Relaxed structures from a DFT study of the etch step (*Si)2(*SiCl)Si• + CF3I(g) → (*Si)2(*SiCl)SiI + CF3(g) (the dangling bond taking I from CF3I) on Si(100)-(2×1), with one Cl on each dimer atom

They can include metastable forms, forms that only their symmetry keeps from distorting, and reference structures, such as a clean host or a free molecule. Many lattices were held, and may come from another functional. Learned potentials proposed many of the starting structures, and made any amorphous part.

A slab (7 Cl, 16 H and 56 Si atoms, net moment 1 μB), relaxed in r2SCAN+rVV10 with the first 32 atoms held:
79
Lattice="10.8715 0 0 0 10.8715 0 0 0 30" pbc="T T F"
H 0.805 0.805 6.004
H 6.24 0.804 6
H 1.913 1.913 6.004
H 7.35 1.914 6
H 3.523 3.523 6.004
H 8.958 3.522 6
H 4.63 4.63 6.004
H 10.068 4.632 6
H 0.804 6.24 6
H 6.241 6.241 6.004
H 1.914 7.35 6
H 7.348 7.348 6.004
H 3.522 8.958 6
H 8.959 8.959 6.004
H 4.632 10.068 6
H 10.066 10.066 6.004
Si 0 0 6.927
Si 5.436 0 6.927
Si 2.718 2.718 6.927
Si 8.154 2.718 6.927
Si 0 5.436 6.927
Si 5.436 5.436 6.927
Si 2.718 8.154 6.927
Si 8.154 8.154 6.927
Si 4.077 1.359 8.286
Si 9.513 1.359 8.286
Si 1.359 4.077 8.286
Si 6.795 4.077 8.286
Si 4.077 6.795 8.286
Si 9.513 6.795 8.286
Si 1.359 9.513 8.286
Si 6.795 9.513 8.286
Si 8.131 0.023 9.641
Si 5.456 2.698 9.642
Si 10.85 2.738 9.64
Si 8.177 5.413 9.641
Si 2.696 5.457 9.641
Si 0.02 8.134 9.641
Si 5.415 8.175 9.64
Si 2.741 10.848 9.641
Si 1.358 1.356 10.918
Si 4.075 4.078 10.922
Si 6.798 6.797 10.918
Si 9.51 9.515 10.921
Si 6.794 1.36 11.075
Si 9.512 4.072 11.075
Si 1.358 6.796 11.072
Si 4.08 9.512 11.075
Si 10.868 0.003 12.24
Si 2.718 2.716 12.24
Si 5.438 5.436 12.238
Si 8.152 8.156 12.242
Si 5.437 0.002 12.473
Si 8.152 2.716 12.475
Si 0 5.436 12.467
Si 2.717 8.154 12.467
Si 9.576 1.292 13.727
Si 4.009 1.426 13.721
Si 1.422 4.013 13.718
Si 6.727 4.146 13.72
Si 4.141 6.731 13.716
Si 9.447 6.858 13.716
Si 6.862 9.45 13.727
Si 1.294 9.58 13.714
Si 2.212 0.503 14.929
Si 0.504 2.217 14.93
Si 4.932 3.222 14.936
Si 3.235 4.919 14.89
Si 7.65 5.941 14.929
Si 5.937 7.648 14.928
Si 10.375 8.65 14.924
Si 8.665 10.361 14.94
Cl 0.024 8.129 16.849
Cl 2.705 0.002 16.863
Cl 0.038 2.742 16.867
Cl 5.465 2.689 16.854
Cl 8.143 5.444 16.865
Cl 5.415 8.115 16.865
Cl 8.179 10.843 16.88

A slab (1 C, 7 Cl, 3 F, 16 H, 1 I and 56 Si atoms, net moment 1 μB), relaxed in r2SCAN+rVV10 with the first 32 atoms held:
84
Lattice="10.8715 0 0 0 10.8715 0 0 0 30" pbc="T T F"
H 0.805 0.805 6.004
H 6.24 0.804 6
H 1.913 1.913 6.004
H 7.35 1.914 6
H 3.523 3.523 6.004
H 8.958 3.522 6
H 4.63 4.63 6.004
H 10.068 4.632 6
H 0.804 6.24 6
H 6.241 6.241 6.004
H 1.914 7.35 6
H 7.348 7.348 6.004
H 3.522 8.958 6
H 8.959 8.959 6.004
H 4.632 10.068 6
H 10.066 10.066 6.004
Si 0 0 6.927
Si 5.436 0 6.927
Si 2.718 2.718 6.927
Si 8.154 2.718 6.927
Si 0 5.436 6.927
Si 5.436 5.436 6.927
Si 2.718 8.154 6.927
Si 8.154 8.154 6.927
Si 4.077 1.359 8.286
Si 9.513 1.359 8.286
Si 1.359 4.077 8.286
Si 6.795 4.077 8.286
Si 4.077 6.795 8.286
Si 9.513 6.795 8.286
Si 1.359 9.513 8.286
Si 6.795 9.513 8.286
Si 8.131 0.022 9.641
Si 5.455 2.699 9.642
Si 10.85 2.74 9.642
Si 8.176 5.414 9.64
Si 2.696 5.457 9.642
Si 0.023 8.13 9.641
Si 5.414 8.175 9.641
Si 2.739 10.849 9.64
Si 1.359 1.358 10.918
Si 4.074 4.078 10.925
Si 6.796 6.795 10.918
Si 9.513 9.511 10.916
Si 6.793 1.361 11.072
Si 9.514 4.08 11.075
Si 1.359 6.794 11.078
Si 4.072 9.51 11.075
Si 2.712 2.717 12.245
Si 5.435 5.441 12.242
Si 8.156 8.153 12.236
Si 0.001 10.868 12.236
Si 5.43 0.002 12.464
Si 8.152 2.722 12.466
Si 0.001 5.437 12.477
Si 2.715 8.152 12.478
Si 9.577 1.296 13.706
Si 4.006 1.421 13.72
Si 1.423 4.008 13.731
Si 6.728 4.145 13.719
Si 4.143 6.729 13.729
Si 9.446 6.863 13.725
Si 6.855 9.448 13.705
Si 1.288 9.577 13.726
Si 2.21 0.501 14.935
Si 0.494 2.207 14.936
Si 4.938 3.213 14.93
Si 3.228 4.925 14.936
Si 7.647 5.942 14.932
Si 5.943 7.659 14.931
Si 10.348 8.674 14.933
Si 8.642 10.382 14.915
Cl 8.137 0.013 16.844
Cl 5.453 2.694 16.852
Cl 10.826 2.663 16.868
Cl 8.147 5.45 16.865
Cl 5.484 8.197 16.863
Cl 10.774 8.239 16.898
Cl 2.704 10.868 16.868
I 2.64 5.497 17.248
F 10.157 5.078 19.383
C 0.325 5.83 19.695
F 10.83 7.076 19.938
F 0.996 5.322 20.713

A slab (1 C, 7 Cl, 3 F, 16 H, 1 I and 56 Si atoms, net moment 1 μB), relaxed in r2SCAN+rVV10 with the first 32 atoms held:
84
Lattice="10.8715 0 0 0 10.8715 0 0 0 30" pbc="T T F"
H 0.805 0.805 6.004
H 6.24 0.804 6
H 1.913 1.913 6.004
H 7.35 1.914 6
H 3.523 3.523 6.004
H 8.958 3.522 6
H 4.63 4.63 6.004
H 10.068 4.632 6
H 0.804 6.24 6
H 6.241 6.241 6.004
H 1.914 7.35 6
H 7.348 7.348 6.004
H 3.522 8.958 6
H 8.959 8.959 6.004
H 4.632 10.068 6
H 10.066 10.066 6.004
Si 0 0 6.927
Si 5.436 0 6.927
Si 2.718 2.718 6.927
Si 8.154 2.718 6.927
Si 0 5.436 6.927
Si 5.436 5.436 6.927
Si 2.718 8.154 6.927
Si 8.154 8.154 6.927
Si 4.077 1.359 8.286
Si 9.513 1.359 8.286
Si 1.359 4.077 8.286
Si 6.795 4.077 8.286
Si 4.077 6.795 8.286
Si 9.513 6.795 8.286
Si 1.359 9.513 8.286
Si 6.795 9.513 8.286
Si 8.132 0.022 9.641
Si 5.455 2.699 9.642
Si 10.851 2.739 9.641
Si 8.177 5.414 9.64
Si 2.696 5.458 9.642
Si 0.023 8.13 9.641
Si 5.414 8.175 9.641
Si 2.74 10.849 9.64
Si 1.36 1.357 10.919
Si 4.074 4.078 10.924
Si 6.798 6.795 10.917
Si 9.514 9.511 10.917
Si 6.794 1.361 11.072
Si 9.516 4.079 11.075
Si 1.36 6.795 11.078
Si 4.073 9.509 11.075
Si 2.713 2.717 12.243
Si 5.438 5.441 12.24
Si 8.158 8.152 12.237
Si 0.002 10.868 12.238
Si 5.431 0 12.463
Si 8.154 2.722 12.466
Si 0.002 5.437 12.477
Si 2.716 8.152 12.478
Si 9.579 1.296 13.708
Si 4.007 1.421 13.717
Si 1.425 4.01 13.73
Si 6.732 4.146 13.716
Si 4.147 6.731 13.726
Si 9.447 6.863 13.726
Si 6.859 9.449 13.705
Si 1.29 9.577 13.729
Si 2.212 0.504 14.936
Si 0.496 2.21 14.936
Si 4.943 3.211 14.924
Si 3.236 4.924 14.928
Si 7.649 5.941 14.934
Si 5.946 7.66 14.93
Si 10.351 8.672 14.936
Si 8.645 10.381 14.918
Cl 8.141 0.009 16.848
Cl 5.46 2.688 16.844
Cl 2.71 0.008 16.869
Cl 10.826 2.667 16.868
Cl 8.144 5.444 16.866
Cl 5.489 8.203 16.861
Cl 10.783 8.226 16.897
I 2.668 5.484 17.251
F 10.402 5.673 19.313
C 0.746 5.592 19.822
F 0.916 4.461 20.481
F 1.015 6.637 20.584

A slab (1 C, 7 Cl, 3 F, 16 H, 1 I and 56 Si atoms, net moment 1 μB), relaxed in r2SCAN+rVV10 with the first 32 atoms held:
84
Lattice="10.8715 0 0 0 10.8715 0 0 0 30" pbc="T T F"
H 0.805 0.805 6.004
H 6.24 0.804 6
H 1.913 1.913 6.004
H 7.35 1.914 6
H 3.523 3.523 6.004
H 8.958 3.522 6
H 4.63 4.63 6.004
H 10.068 4.632 6
H 0.804 6.24 6
H 6.241 6.241 6.004
H 1.914 7.35 6
H 7.348 7.348 6.004
H 3.522 8.958 6
H 8.959 8.959 6.004
H 4.632 10.068 6
H 10.066 10.066 6.004
Si 0 0 6.927
Si 5.436 0 6.927
Si 2.718 2.718 6.927
Si 8.154 2.718 6.927
Si 0 5.436 6.927
Si 5.436 5.436 6.927
Si 2.718 8.154 6.927
Si 8.154 8.154 6.927
Si 4.077 1.359 8.286
Si 9.513 1.359 8.286
Si 1.359 4.077 8.286
Si 6.795 4.077 8.286
Si 4.077 6.795 8.286
Si 9.513 6.795 8.286
Si 1.359 9.513 8.286
Si 6.795 9.513 8.286
Si 8.132 0.022 9.641
Si 5.455 2.698 9.642
Si 10.85 2.74 9.641
Si 8.176 5.414 9.64
Si 2.696 5.457 9.642
Si 0.023 8.13 9.641
Si 5.414 8.175 9.642
Si 2.74 10.849 9.64
Si 1.36 1.357 10.918
Si 4.074 4.078 10.925
Si 6.796 6.795 10.918
Si 9.512 9.509 10.916
Si 6.793 1.36 11.072
Si 9.514 4.079 11.074
Si 1.361 6.794 11.078
Si 4.073 9.509 11.076
Si 2.714 2.716 12.243
Si 5.436 5.441 12.243
Si 8.155 8.152 12.238
Si 0.001 10.866 12.235
Si 5.431 0 12.465
Si 8.152 2.722 12.466
Si 0.002 5.437 12.475
Si 2.717 8.151 12.479
Si 9.578 1.294 13.704
Si 4.009 1.422 13.72
Si 1.422 4.008 13.727
Si 6.73 4.145 13.718
Si 4.145 6.729 13.732
Si 9.448 6.864 13.724
Si 6.855 9.446 13.709
Si 1.289 9.577 13.725
Si 2.213 0.501 14.932
Si 0.495 2.204 14.93
Si 4.94 3.215 14.931
Si 3.226 4.923 14.932
Si 7.653 5.939 14.933
Si 5.947 7.655 14.937
Si 10.35 8.674 14.933
Si 8.643 10.381 14.915
Cl 8.133 0.01 16.844
Cl 2.714 0.001 16.864
Cl 5.454 2.707 16.856
Cl 10.825 2.652 16.863
Cl 8.16 5.436 16.861
Cl 5.495 8.189 16.873
Cl 10.786 8.236 16.894
I 2.655 5.485 17.248
F 6.03 5.672 19.376
C 4.847 5.924 19.906
F 4.799 7.148 20.405
F 4.537 5.024 20.825

A slab (1 C, 7 Cl, 3 F, 16 H, 1 I and 56 Si atoms, net moment 1 μB), relaxed in r2SCAN+rVV10 with the first 32 atoms held:
84
Lattice="10.8715 0 0 0 10.8715 0 0 0 30" pbc="T T F"
H 0.805 0.805 6.004
H 6.24 0.804 6
H 1.913 1.913 6.004
H 7.35 1.914 6
H 3.523 3.523 6.004
H 8.958 3.522 6
H 4.63 4.63 6.004
H 10.068 4.632 6
H 0.804 6.24 6
H 6.241 6.241 6.004
H 1.914 7.35 6
H 7.348 7.348 6.004
H 3.522 8.958 6
H 8.959 8.959 6.004
H 4.632 10.068 6
H 10.066 10.066 6.004
Si 0 0 6.927
Si 5.436 0 6.927
Si 2.718 2.718 6.927
Si 8.154 2.718 6.927
Si 0 5.436 6.927
Si 5.436 5.436 6.927
Si 2.718 8.154 6.927
Si 8.154 8.154 6.927
Si 4.077 1.359 8.286
Si 9.513 1.359 8.286
Si 1.359 4.077 8.286
Si 6.795 4.077 8.286
Si 4.077 6.795 8.286
Si 9.513 6.795 8.286
Si 1.359 9.513 8.286
Si 6.795 9.513 8.286
Si 8.131 0.022 9.64
Si 5.454 2.699 9.642
Si 10.85 2.74 9.641
Si 8.176 5.414 9.641
Si 2.696 5.458 9.642
Si 0.023 8.13 9.64
Si 5.414 8.175 9.642
Si 2.74 10.849 9.641
Si 1.359 1.359 10.918
Si 4.074 4.079 10.924
Si 6.796 6.795 10.919
Si 9.513 9.51 10.915
Si 6.793 1.362 11.071
Si 9.515 4.08 11.076
Si 1.36 6.795 11.078
Si 4.073 9.509 11.075
Si 2.713 2.719 12.243
Si 5.435 5.441 12.243
Si 8.157 8.153 12.238
Si 0 10.867 12.234
Si 5.431 0.002 12.463
Si 8.152 2.722 12.466
Si 0.002 5.438 12.478
Si 2.716 8.151 12.478
Si 9.577 1.294 13.704
Si 4.008 1.424 13.717
Si 1.425 4.011 13.731
Si 6.73 4.147 13.719
Si 4.143 6.729 13.732
Si 9.448 6.865 13.727
Si 6.859 9.451 13.706
Si 1.289 9.578 13.722
Si 2.211 0.504 14.928
Si 0.494 2.207 14.928
Si 4.941 3.212 14.93
Si 3.23 4.924 14.941
Si 7.649 5.943 14.934
Si 5.946 7.661 14.929
Si 10.355 8.675 14.936
Si 8.646 10.38 14.919
Cl 8.141 0.007 16.849
Cl 5.464 2.685 16.847
Cl 2.706 0.008 16.861
Cl 10.823 2.654 16.861
Cl 8.141 5.453 16.87
Cl 5.495 8.208 16.862
Cl 10.807 8.24 16.894
I 2.661 5.484 17.256
C 3.388 8.284 19.561
F 3.615 9.585 19.622
F 4.368 7.603 20.126
F 2.22 7.977 20.102

A slab (7 Cl, 16 H, 1 I and 56 Si atoms), relaxed in r2SCAN+rVV10 with the first 32 atoms held:
80
Lattice="10.8715 0 0 0 10.8715 0 0 0 30" pbc="T T F"
H 0.805 0.805 6.004
H 6.24 0.804 6
H 1.913 1.913 6.004
H 7.35 1.914 6
H 3.523 3.523 6.004
H 8.958 3.522 6
H 4.63 4.63 6.004
H 10.068 4.632 6
H 0.804 6.24 6
H 6.241 6.241 6.004
H 1.914 7.35 6
H 7.348 7.348 6.004
H 3.522 8.958 6
H 8.959 8.959 6.004
H 4.632 10.068 6
H 10.066 10.066 6.004
Si 0 0 6.927
Si 5.436 0 6.927
Si 2.718 2.718 6.927
Si 8.154 2.718 6.927
Si 0 5.436 6.927
Si 5.436 5.436 6.927
Si 2.718 8.154 6.927
Si 8.154 8.154 6.927
Si 4.077 1.359 8.286
Si 9.513 1.359 8.286
Si 1.359 4.077 8.286
Si 6.795 4.077 8.286
Si 4.077 6.795 8.286
Si 9.513 6.795 8.286
Si 1.359 9.513 8.286
Si 6.795 9.513 8.286
Si 8.132 0.021 9.64
Si 5.455 2.698 9.641
Si 10.85 2.74 9.641
Si 8.177 5.414 9.64
Si 2.696 5.457 9.642
Si 0.024 8.129 9.64
Si 5.414 8.175 9.641
Si 2.739 10.848 9.64
Si 1.359 1.356 10.918
Si 4.074 4.077 10.924
Si 6.796 6.794 10.917
Si 9.513 9.509 10.916
Si 6.794 1.361 11.071
Si 9.515 4.079 11.075
Si 1.36 6.793 11.077
Si 4.072 9.508 11.074
Si 2.712 2.717 12.243
Si 5.436 5.44 12.241
Si 8.157 8.151 12.237
Si 0.001 10.865 12.235
Si 5.431 0 12.462
Si 8.152 2.722 12.465
Si 0.002 5.436 12.477
Si 2.716 8.149 12.478
Si 9.577 1.294 13.703
Si 4.008 1.421 13.716
Si 1.424 4.009 13.731
Si 6.73 4.145 13.717
Si 4.144 6.726 13.729
Si 9.447 6.862 13.726
Si 6.856 9.447 13.704
Si 1.288 9.575 13.726
Si 2.213 0.501 14.931
Si 0.495 2.204 14.93
Si 4.94 3.211 14.927
Si 3.229 4.924 14.938
Si 7.649 5.94 14.933
Si 5.945 7.658 14.931
Si 10.348 8.674 14.934
Si 8.642 10.382 14.914
Cl 8.136 0.009 16.844
Cl 5.46 2.685 16.846
Cl 2.711 0.005 16.865
Cl 10.826 2.647 16.865
Cl 8.143 5.436 16.866
Cl 5.489 8.201 16.862
Cl 10.778 8.24 16.898
I 2.66 5.491 17.249
